Relaxed point defects in Ga2Mg29Te32 (P-42m)

Each is one defect in a periodic cell, named by the atoms that it adds and removes. Nearby atoms may have rearranged, and its site needn't be the most stable one. Unless it was free, the lattice is the bulk crystal's, which may come from another functional.

One interstitial Ag atom (AgGa2Mg29Te32, net moment 0.5 μB), relaxed in r2SCAN+rVV10 with the lattice free:
64
Lattice="0.0001 0 12.8375 12.8671 0.0001 0.0001 12.8674 12.8672 12.8375" pbc="T T T"
Mg 3.196 0.044 3.24
Mg 9.616 0.015 3.24
Mg 6.411 3.269 3.261
Te 4.796 1.64 4.842
Te 11.231 1.637 4.823
Te 14.45 4.853 4.842
Mg 6.406 0.03 6.445
Mg 12.84 0.03 6.448
Mg 9.602 3.267 6.412
Mg 16.078 3.268 6.477
Te 8.016 1.641 8.047
Te 11.229 4.853 8.047
Te 14.45 1.64 8.069
Te 17.655 4.845 8.075
Te 20.894 8.084 8.079
Mg 3.197 0.015 9.65
Mg 6.401 3.267 9.629
Mg 12.825 3.254 9.65
Mg 9.602 6.466 9.63
Mg 16.078 6.459 9.629
Mg 9.615 0.044 9.65
Mg 12.854 9.672 9.65
Te 4.83 1.61 11.305
Te 11.234 1.635 11.261
Te 8.011 4.857 11.258
Te 14.42 4.888 11.305
Te 11.259 8.038 11.305
Te 17.668 8.068 11.258
Te 20.85 11.316 11.305
Mg 9.617 3.251 12.828
Mg 16.061 9.675 12.827
Ga 6.406 0.03 12.864
Mg 12.84 0.03 12.863
Mg 16.062 3.252 12.899
Ga 12.84 6.463 12.863
Mg 19.273 6.463 12.865
Mg 22.485 9.675 12.899
Te 7.983 1.611 14.423
Te 11.26 4.887 14.422
Te 14.42 8.04 14.422
Te 17.696 11.316 14.422
Te 14.445 1.635 14.465
Te 17.667 4.857 14.469
Te 20.879 8.069 14.469
Te 24.101 11.291 14.465
Mg 12.854 3.253 16.077
Mg 9.601 6.458 16.097
Mg 16.079 6.468 16.099
Mg 12.825 9.673 16.077
Mg 19.267 9.659 16.097
Te 8.025 4.845 17.653
Te 11.229 8.073 17.68
Te 17.655 8.082 17.653
Te 14.448 11.288 17.66
Te 20.883 11.286 17.68
Mg 16.077 9.659 19.249
Mg 12.84 6.463 19.282
Ag 19.277 6.466 19.287
Mg 22.469 9.659 19.314
Te 14.451 8.074 20.885
Te 17.663 11.286 20.885
Te 24.097 11.287 20.906
Mg 19.277 9.659 22.468
Te 14.445 11.291 24.099
